Relaxed point defects in FePd7 (I4/mmm)

Each is one defect in a periodic cell, named by the atoms that it adds and removes. Nearby atoms may have rearranged, and its site needn't be the most stable one. Unless it was free, the lattice is the bulk crystal's, which may come from another functional.

One Fe vacancy (Fe8Pd63, net moment 50.2 μB), relaxed in r2SCAN:
71
Lattice="5.8374 5.8374 7.7444 5.8374 -5.8374 7.7444 23.3497 0 15.4887" pbc="T T T"
Pd 1.936 0 1.867
Pd 3.887 0 3.89
Pd 5.837 0 5.867
Pd 7.771 -3.904 7.744
Fe 5.837 -1.965 7.744
Fe 9.71 -1.965 7.744
Pd 7.773 0 7.744
Pd 11.675 0 7.744
Fe 5.837 1.965 7.744
Fe 9.71 1.965 7.744
Pd 7.771 3.904 7.744
Pd 9.724 -3.898 9.61
Pd 7.777 -1.951 9.61
Pd 11.675 -1.948 9.607
Pd 9.727 0 9.607
Pd 13.623 0 9.607
Pd 11.675 1.948 9.607
Pd 7.777 1.951 9.61
Pd 9.724 3.898 9.61
Pd 11.675 -3.887 11.599
Pd 9.73 -1.945 11.633
Pd 13.62 -1.945 11.633
Pd 11.675 0 11.602
Pd 15.562 0 11.599
Pd 9.73 1.945 11.633
Pd 13.62 1.945 11.633
Pd 11.675 3.887 11.599
Pd 13.615 -3.887 13.623
Pd 11.675 -1.936 13.622
Pd 15.561 -1.94 13.623
Pd 13.611 0 13.622
Pd 17.512 0 13.611
Pd 11.675 1.936 13.622
Pd 15.561 1.94 13.623
Pd 13.615 3.887 13.623
Fe 19.477 -3.873 15.489
Pd 17.512 -1.936 15.489
Pd 21.416 -1.934 15.489
Fe 15.548 0 15.489
Fe 19.477 0 15.489
Pd 17.512 1.936 15.489
Pd 21.416 1.934 15.489
Fe 19.477 3.873 15.489
Pd 21.41 -3.887 17.354
Pd 19.463 -1.94 17.354
Pd 23.35 -1.936 17.356
Pd 17.512 0 17.367
Pd 21.413 0 17.356
Pd 19.463 1.94 17.354
Pd 23.35 1.936 17.356
Pd 21.41 3.887 17.354
Pd 21.405 -1.945 19.345
Pd 25.294 -1.945 19.345
Pd 21.405 1.945 19.345
Pd 25.294 1.945 19.345
Pd 23.35 -3.887 19.379
Pd 19.463 0 19.379
Pd 23.35 0 19.375
Pd 23.35 3.887 19.379
Pd 25.301 -3.898 21.367
Pd 27.247 -1.951 21.367
Pd 23.35 -1.948 21.371
Pd 21.402 0 21.371
Pd 25.298 0 21.371
Pd 23.35 1.948 21.371
Pd 27.247 1.951 21.367
Pd 25.301 3.898 21.367
Pd 27.251 0 23.233
Pd 29.187 0 25.111
Pd 31.137 0 27.087
Pd 33.088 0 29.111

One Pd vacancy (Fe9Pd62, net moment 52.7 μB), relaxed in r2SCAN:
71
Lattice="5.8374 5.8374 7.7444 5.8374 -5.8374 7.7444 23.3497 0 15.4887" pbc="T T T"
Fe 0 0 0
Pd 1.944 0 1.873
Pd 3.882 0 3.897
Pd 5.837 0 5.86
Pd 7.785 -3.889 7.744
Fe 5.837 -1.944 7.744
Fe 9.737 -1.938 7.744
Pd 7.763 0 7.744
Fe 5.837 1.944 7.744
Fe 9.737 1.938 7.744
Pd 7.785 3.889 7.744
Pd 11.675 -1.898 9.524
Pd 9.777 0 9.524
Pd 13.573 0 9.524
Pd 11.675 1.898 9.524
Pd 9.733 -3.884 9.616
Pd 7.791 -1.942 9.616
Pd 7.791 1.942 9.616
Pd 9.733 3.884 9.616
Pd 11.675 -3.882 11.592
Pd 9.738 -1.936 11.615
Pd 13.611 -1.936 11.615
Pd 11.675 0 11.561
Pd 15.557 0 11.592
Pd 9.738 1.936 11.615
Pd 13.611 1.936 11.615
Pd 11.675 3.882 11.592
Pd 13.628 -3.896 13.617
Pd 15.57 -1.953 13.617
Pd 11.675 -1.944 13.616
Pd 13.619 0 13.616
Pd 17.512 0 13.605
Pd 11.675 1.944 13.616
Pd 15.57 1.953 13.617
Pd 13.628 3.896 13.617
Fe 19.45 -3.899 15.489
Pd 17.512 -1.926 15.489
Pd 21.402 -1.948 15.489
Fe 15.568 0 15.489
Fe 19.456 0 15.489
Pd 17.512 1.926 15.489
Pd 21.402 1.948 15.489
Fe 19.45 3.899 15.489
Pd 21.397 -3.896 17.361
Pd 19.454 -1.953 17.361
Pd 23.35 -1.944 17.361
Pd 17.512 0 17.373
Pd 21.405 0 17.361
Pd 23.35 1.944 17.361
Pd 19.454 1.953 17.361
Pd 21.397 3.896 17.361
Pd 23.35 -3.882 19.385
Pd 21.413 -1.936 19.362
Pd 25.286 -1.936 19.362
Pd 19.468 0 19.385
Pd 23.35 0 19.417
Pd 21.413 1.936 19.362
Pd 25.286 1.936 19.362
Pd 23.35 3.882 19.385
Pd 25.292 -3.884 21.361
Pd 27.234 -1.942 21.361
Pd 27.234 1.942 21.361
Pd 25.292 3.884 21.361
Pd 23.35 -1.898 21.454
Pd 21.452 0 21.454
Pd 25.248 0 21.454
Pd 23.35 1.898 21.454
Pd 27.261 0 23.233
Pd 29.187 0 25.117
Pd 31.143 0 27.081
Pd 33.08 0 29.105
